Relaxed surfaces of FeTa2O6 (P42/mnm)

Miller indices refer to the conventional cell with roughly a = 4.8 Å, c = 9.2 Å. A slab's termination, or an adsorbate's site, needn't be the most stable one. Unless it was free, the lattice is the bulk crystal's, which may come from another functional.

A (100) slab (4 Fe, 24 O and 8 Ta atoms), relaxed in r2SCAN+rVV10:
36
Lattice="4.7573 0 0 0 9.1076 0 0 0 24.0015" pbc="T T F"
O 3.15 2.822 7.394
O 3.15 6.286 7.394
O 2.955 0 7.484
Fe 3.488 4.554 7.945
Ta 2.457 1.544 8.532
Ta 2.457 7.564 8.532
O 1.083 2.738 9.204
O 1.083 6.369 9.204
O 1.25 0 9.256
O 3.884 4.554 9.916
O 3.634 1.569 9.97
O 3.634 7.539 9.97
Fe 0.072 0 10.811
Ta 0.088 3.007 10.797
Ta 0.088 6.101 10.797
O 1.047 4.554 11.603
O 1.079 1.631 11.764
O 1.079 7.477 11.764
O 3.457 2.923 12.238
O 3.457 6.185 12.238
O 3.426 0 12.4
Ta 2.467 1.547 13.206
Fe 2.451 4.554 13.191
Ta 2.467 7.561 13.206
O 1.256 2.985 14.033
O 1.256 6.123 14.033
O 1.506 0 14.087
O 3.629 4.554 14.746
O 3.462 1.816 14.798
O 3.462 7.292 14.798
Ta 0.078 3.01 15.47
Ta 0.078 6.098 15.47
Fe 1.11 0 16.058
O 0.577 4.554 16.519
O 0.771 1.732 16.608
O 0.771 7.376 16.608

A (100) slab with H added as an adsorbate (8 Fe, 1 H, 48 O and 16 Ta atoms, net moment 1 μB), relaxed in r2SCAN+rVV10 with the first 36 atoms held:
73
Lattice="-9.5145 0 0 -4.7573 -9.1076 0 0 0 24.0015" pbc="T T F"
O -11.122 -6.286 6.144
O -6.365 -6.286 6.144
O -6.365 -2.822 6.144
O -1.608 -2.822 6.144
O -6.559 0 6.234
O -1.802 0 6.234
Fe -10.784 -4.554 6.695
Fe -6.027 -4.554 6.695
Ta -11.815 -7.564 7.282
Ta -7.058 -7.564 7.282
Ta -7.058 -1.544 7.282
Ta -2.301 -1.544 7.282
O -8.432 -6.369 7.954
O -3.675 -6.369 7.954
O -8.432 -2.738 7.954
O -3.675 -2.738 7.954
O -8.264 0 8.006
O -3.507 0 8.006
O -10.637 -7.539 8.72
O -5.88 -7.539 8.72
O -10.387 -4.554 8.666
O -5.63 -4.554 8.666
O -5.88 -1.569 8.72
O -1.123 -1.569 8.72
Ta -9.426 -6.101 9.547
Ta -4.669 -6.101 9.547
Ta -9.426 -3.007 9.547
Ta -4.669 -3.007 9.547
Fe -9.442 0 9.561
Fe -4.685 0 9.561
O -8.467 -4.554 10.353
O -3.71 -4.554 10.353
O -13.193 -7.477 10.514
O -8.436 -7.477 10.514
O -8.436 -1.631 10.514
O -3.679 -1.631 10.514
O -10.807 -6.192 10.996
O -6.038 -6.187 11.016
O -10.81 -2.929 10.989
O -6.049 -2.909 10.988
O -6.096 -9.105 11.139
O -6.081 -0.002 11.168
Ta -7.056 -7.561 11.932
Fe -11.808 -4.537 11.944
Fe -7.105 -4.509 11.889
Ta -2.289 -1.55 11.947
Ta -11.806 -7.584 11.958
Ta -7.056 -1.565 11.977
O -8.001 -9.101 12.84
O -8.22 -6.132 12.815
O -3.499 -6.088 12.773
O -8.254 -2.97 12.831
O -3.498 -2.975 12.816
O -8.042 -0.003 12.818
O -5.87 -4.551 13.457
O -10.652 -4.545 13.545
O -1.278 -1.797 13.53
O -6.004 -7.375 13.581
O -10.826 -7.274 13.556
O -6.03 -1.818 13.577
Ta -4.779 -6.001 14.086
Ta -9.436 -6.088 14.22
Ta -9.446 -3.001 14.26
Ta -4.645 -2.955 14.272
Fe -13.469 -9.095 14.713
Fe -8.352 -9.068 14.801
O -8.901 -4.559 15.277
O -4.226 -4.557 15.288
O -8.788 -7.37 15.392
O -8.871 -1.702 15.439
O -3.896 -1.701 15.385
O -4.124 -7.291 15.516
H -3.722 -7.001 16.34

A (100) slab with H added as an adsorbate (8 Fe, 1 H, 48 O and 16 Ta atoms, net moment 1 μB), relaxed in r2SCAN+rVV10 with the first 36 atoms held:
73
Lattice="-9.5145 0 0 -4.7573 -9.1076 0 0 0 24.0015" pbc="T T F"
O -11.122 -6.286 6.144
O -6.365 -6.286 6.144
O -6.365 -2.822 6.144
O -1.608 -2.822 6.144
O -6.559 0 6.234
O -1.802 0 6.234
Fe -10.784 -4.554 6.695
Fe -6.027 -4.554 6.695
Ta -11.815 -7.564 7.282
Ta -7.058 -7.564 7.282
Ta -7.058 -1.544 7.282
Ta -2.301 -1.544 7.282
O -8.432 -6.369 7.954
O -3.675 -6.369 7.954
O -8.432 -2.738 7.954
O -3.675 -2.738 7.954
O -8.264 0 8.006
O -3.507 0 8.006
O -10.637 -7.539 8.72
O -5.88 -7.539 8.72
O -10.387 -4.554 8.666
O -5.63 -4.554 8.666
O -5.88 -1.569 8.72
O -1.123 -1.569 8.72
Ta -9.426 -6.101 9.547
Ta -4.669 -6.101 9.547
Ta -9.426 -3.007 9.547
Ta -4.669 -3.007 9.547
Fe -9.442 0 9.561
Fe -4.685 0 9.561
O -8.467 -4.554 10.353
O -3.71 -4.554 10.353
O -13.193 -7.477 10.514
O -8.436 -7.477 10.514
O -8.436 -1.631 10.514
O -3.679 -1.631 10.514
O -6.061 -6.182 11.004
O -10.807 -6.14 11.012
O -10.746 -2.939 11.007
O -6.056 -2.924 11.015
O -10.847 -9.086 11.153
O -1.332 -0.042 11.153
Ta -7.028 -7.638 11.917
Ta -11.792 -7.508 11.94
Fe -2.36 -4.348 11.888
Ta -7.058 -1.521 11.934
Fe -7.078 -4.554 11.974
Ta -2.324 -1.66 11.999
O -12.752 -9.07 12.835
O -8.277 -6.136 12.797
O -3.505 -6.102 12.761
O -8.314 -2.975 12.792
O -3.612 -2.959 12.855
O -3.247 -0.017 12.86
O -6.044 -7.311 13.511
O -10.802 -7.26 13.573
O -5.967 -4.569 13.65
O -6.12 -1.813 13.558
O -1.302 -1.832 13.642
O -10.872 -4.533 13.793
Ta -4.688 -6.107 14.184
Ta -9.38 -6.164 14.271
Ta -4.765 -3.002 14.291
Ta -9.382 -2.921 14.3
H -11.664 -4.537 14.371
Fe -13.074 -9.05 14.792
Fe -3.633 -0.063 14.789
O -3.972 -4.564 15.154
O -8.893 -4.549 15.221
O -8.67 -7.415 15.384
O -4.019 -7.357 15.373
O -8.621 -1.684 15.401
O -4.12 -1.723 15.462

A (100) slab with H added as an adsorbate (8 Fe, 1 H, 48 O and 16 Ta atoms, net moment 1 μB), relaxed in r2SCAN+rVV10 with the first 36 atoms held:
73
Lattice="-9.5145 0 0 -4.7573 -9.1076 0 0 0 24.0015" pbc="T T F"
O -11.122 -6.286 6.144
O -6.365 -6.286 6.144
O -6.365 -2.822 6.144
O -1.608 -2.822 6.144
O -6.559 0 6.234
O -1.802 0 6.234
Fe -10.784 -4.554 6.695
Fe -6.027 -4.554 6.695
Ta -11.815 -7.564 7.282
Ta -7.058 -7.564 7.282
Ta -7.058 -1.544 7.282
Ta -2.301 -1.544 7.282
O -8.432 -6.369 7.954
O -3.675 -6.369 7.954
O -8.432 -2.738 7.954
O -3.675 -2.738 7.954
O -8.264 0 8.006
O -3.507 0 8.006
O -10.637 -7.539 8.72
O -5.88 -7.539 8.72
O -10.387 -4.554 8.666
O -5.63 -4.554 8.666
O -5.88 -1.569 8.72
O -1.123 -1.569 8.72
Ta -9.426 -6.101 9.547
Ta -4.669 -6.101 9.547
Ta -9.426 -3.007 9.547
Ta -4.669 -3.007 9.547
Fe -9.442 0 9.561
Fe -4.685 0 9.561
O -8.467 -4.554 10.353
O -3.71 -4.554 10.353
O -13.193 -7.477 10.514
O -8.436 -7.477 10.514
O -8.436 -1.631 10.514
O -3.679 -1.631 10.514
O -10.806 -6.176 10.999
O -6.056 -6.193 10.979
O -10.813 -2.915 10.98
O -6.049 -2.932 10.998
O -6.116 0 11.095
O -1.289 0 11.159
Ta -11.806 -7.565 11.921
Fe -7.034 -4.575 11.935
Fe -11.791 -4.533 11.935
Ta -7.049 -1.543 11.921
Ta -7.059 -7.598 11.983
Ta -2.302 -1.51 11.983
O -3.281 0 12.743
O -8.214 -6.126 12.821
O -3.451 -6.12 12.791
O -8.21 -2.987 12.791
O -3.456 -2.981 12.821
O -7.949 0 12.883
O -10.729 -7.4 13.503
O -6.01 -7.279 13.538
O -10.618 -4.588 13.521
O -5.861 -4.519 13.521
O -1.252 -1.827 13.539
O -5.973 -1.71 13.503
Ta -9.412 -6.078 14.238
Ta -4.636 -6.124 14.22
Ta -9.393 -2.984 14.22
Ta -4.655 -3.03 14.238
Fe -7.887 0 14.93
Fe -5.142 0 14.913
O -3.902 -7.44 15.281
O -4.107 -4.566 15.26
O -8.864 -4.542 15.26
O -8.657 -1.669 15.281
O -9.037 -7.473 15.387
O -4.281 -1.634 15.388
H -11.264 -9.104 15.976

A (100) slab (8 Fe, 48 O and 16 Ta atoms), relaxed in r2SCAN+rVV10 with the first 36 atoms held:
72
Lattice="-9.5145 0 0 -4.7573 -9.1076 0 0 0 24.0015" pbc="T T F"
O -11.122 -6.286 6.144
O -6.365 -6.286 6.144
O -6.365 -2.822 6.144
O -1.608 -2.822 6.144
O -6.559 0 6.234
O -1.802 0 6.234
Fe -10.784 -4.554 6.695
Fe -6.027 -4.554 6.695
Ta -11.815 -7.564 7.282
Ta -7.058 -7.564 7.282
Ta -7.058 -1.544 7.282
Ta -2.301 -1.544 7.282
O -8.432 -6.369 7.954
O -3.675 -6.369 7.954
O -8.432 -2.738 7.954
O -3.675 -2.738 7.954
O -8.264 0 8.006
O -3.507 0 8.006
O -10.637 -7.539 8.72
O -5.88 -7.539 8.72
O -10.387 -4.554 8.666
O -5.63 -4.554 8.666
O -5.88 -1.569 8.72
O -1.123 -1.569 8.72
Ta -9.426 -6.101 9.547
Ta -4.669 -6.101 9.547
Ta -9.426 -3.007 9.547
Ta -4.669 -3.007 9.547
Fe -9.442 0 9.561
Fe -4.685 0 9.561
O -8.467 -4.554 10.353
O -3.71 -4.554 10.353
O -13.193 -7.477 10.514
O -8.436 -7.477 10.514
O -8.436 -1.631 10.514
O -3.679 -1.631 10.514
O -10.808 -6.163 11.003
O -6.057 -6.187 10.981
O -10.815 -2.921 10.981
O -6.05 -2.944 11.003
O -6.108 0 11.097
O -1.282 0 11.156
Ta -11.8 -7.559 11.903
Ta -7.043 -1.548 11.903
Ta -7.052 -7.597 11.99
Fe -7.047 -4.598 11.951
Fe -11.805 -4.51 11.951
Ta -2.295 -1.51 11.99
O -3.257 0 12.744
O -3.448 -6.105 12.783
O -8.206 -3.002 12.783
O -8.01 0 12.811
O -8.219 -6.174 12.874
O -3.462 -2.934 12.874
O -10.761 -7.432 13.503
O -5.97 -7.282 13.537
O -10.628 -4.599 13.541
O -5.871 -4.509 13.542
O -1.212 -1.825 13.537
O -6.004 -1.677 13.503
Ta -4.618 -6.099 14.22
Ta -9.375 -3.009 14.22
Ta -9.45 -6.101 14.275
Ta -4.693 -3.006 14.275
Fe -8.167 0 14.781
Fe -5.22 0 14.862
O -13.355 -7.388 15.298
O -8.856 -4.564 15.264
O -4.098 -4.543 15.265
O -8.597 -1.72 15.299
O -9.215 -7.463 15.486
O -4.459 -1.644 15.486

A (100) slab (8 Fe, 48 O and 16 Ta atoms), relaxed in HSE06+D4 with the first 36 atoms held:
72
Lattice="-9.5145 0 0 -4.7573 -9.1076 0 0 0 24.0015" pbc="T T F"
O -11.122 -6.286 6.144
O -6.365 -6.286 6.144
O -6.365 -2.822 6.144
O -1.608 -2.822 6.144
O -6.559 0 6.234
O -1.802 0 6.234
Fe -10.784 -4.554 6.695
Fe -6.027 -4.554 6.695
Ta -11.815 -7.564 7.282
Ta -7.058 -7.564 7.282
Ta -7.058 -1.544 7.282
Ta -2.301 -1.544 7.282
O -8.432 -6.369 7.954
O -3.675 -6.369 7.954
O -8.432 -2.738 7.954
O -3.675 -2.738 7.954
O -8.264 0 8.006
O -3.507 0 8.006
O -10.637 -7.539 8.72
O -5.88 -7.539 8.72
O -10.387 -4.554 8.666
O -5.63 -4.554 8.666
O -5.88 -1.569 8.72
O -1.123 -1.569 8.72
Ta -9.426 -6.101 9.547
Ta -4.669 -6.101 9.547
Ta -9.426 -3.007 9.547
Ta -4.669 -3.007 9.547
Fe -9.442 0 9.561
Fe -4.685 0 9.561
O -8.467 -4.554 10.353
O -3.71 -4.554 10.353
O -13.193 -7.477 10.514
O -8.436 -7.477 10.514
O -8.436 -1.631 10.514
O -3.679 -1.631 10.514
O -10.813 -6.199 10.981
O -6.055 -6.199 10.981
O -10.813 -2.909 10.981
O -6.055 -2.909 10.981
O -6.105 0 11.155
O -1.347 0 11.155
Fe -11.81 -4.554 11.944
Fe -7.052 -4.554 11.944
Ta -11.803 -7.566 11.952
Ta -7.046 -7.566 11.952
Ta -7.046 -1.542 11.952
Ta -2.289 -1.542 11.952
O -8.25 -6.145 12.787
O -3.493 -6.145 12.787
O -8.25 -2.962 12.787
O -3.493 -2.962 12.787
O -7.99 0 12.836
O -3.233 0 12.836
O -10.796 -7.286 13.524
O -6.039 -7.286 13.524
O -10.629 -4.554 13.527
O -5.871 -4.554 13.527
O -6.039 -1.822 13.524
O -1.282 -1.822 13.524
Ta -9.428 -6.093 14.218
Ta -4.67 -6.093 14.218
Ta -9.428 -3.015 14.218
Ta -4.67 -3.015 14.218
Fe -8.414 0 14.829
Fe -3.657 0 14.829
O -8.886 -4.554 15.24
O -4.128 -4.554 15.24
O -8.787 -7.367 15.374
O -4.03 -7.367 15.374
O -8.787 -1.74 15.374
O -4.03 -1.74 15.374

A (100) slab with H added as an adsorbate (8 Fe, 1 H, 48 O and 16 Ta atoms, net moment 1 μB), relaxed in HSE06+D4 with the first 36 atoms held:
73
Lattice="-9.5145 0 0 -4.7573 -9.1076 0 0 0 24.0015" pbc="T T F"
O -11.122 -6.286 6.144
O -6.365 -6.286 6.144
O -6.365 -2.822 6.144
O -1.608 -2.822 6.144
O -6.559 0 6.234
O -1.802 0 6.234
Fe -10.784 -4.554 6.695
Fe -6.027 -4.554 6.695
Ta -11.815 -7.564 7.282
Ta -7.058 -7.564 7.282
Ta -7.058 -1.544 7.282
Ta -2.301 -1.544 7.282
O -8.432 -6.369 7.954
O -3.675 -6.369 7.954
O -8.432 -2.738 7.954
O -3.675 -2.738 7.954
O -8.264 0 8.006
O -3.507 0 8.006
O -10.637 -7.539 8.72
O -5.88 -7.539 8.72
O -10.387 -4.554 8.666
O -5.63 -4.554 8.666
O -5.88 -1.569 8.72
O -1.123 -1.569 8.72
Ta -9.426 -6.101 9.547
Ta -4.669 -6.101 9.547
Ta -9.426 -3.007 9.547
Ta -4.669 -3.007 9.547
Fe -9.442 0 9.561
Fe -4.685 0 9.561
O -8.467 -4.554 10.353
O -3.71 -4.554 10.353
O -13.193 -7.477 10.514
O -8.436 -7.477 10.514
O -8.436 -1.631 10.514
O -3.679 -1.631 10.514
O -10.812 -6.181 10.987
O -6.053 -6.209 10.974
O -10.811 -2.898 10.974
O -6.055 -2.926 10.987
O -6.128 0 11.132
O -1.3 0 11.164
Ta -11.792 -7.551 11.923
Fe -7.042 -4.588 11.937
Fe -11.799 -4.52 11.937
Ta -7.034 -1.557 11.923
Ta -7.066 -7.605 11.973
Ta -2.309 -1.503 11.973
O -3.273 0 12.722
O -8.224 -6.148 12.827
O -3.481 -6.148 12.782
O -8.239 -2.959 12.782
O -3.467 -2.96 12.828
O -7.927 0 12.907
O -10.763 -7.287 13.496
O -6.031 -7.3 13.53
O -5.858 -4.576 13.543
O -10.615 -4.532 13.543
O -6.005 -1.82 13.496
O -1.274 -1.807 13.53
Ta -4.66 -6.145 14.201
Ta -9.424 -6.044 14.237
Ta -4.667 -3.063 14.237
Ta -9.417 -2.963 14.201
Fe -7.954 0 14.878
O -4.091 -4.622 15.231
O -8.848 -4.486 15.231
O -3.984 -7.502 15.286
O -8.74 -1.606 15.286
Fe -4.859 0 15.276
O -9.032 -7.322 15.486
O -4.274 -1.786 15.485
H -6.539 0 15.822
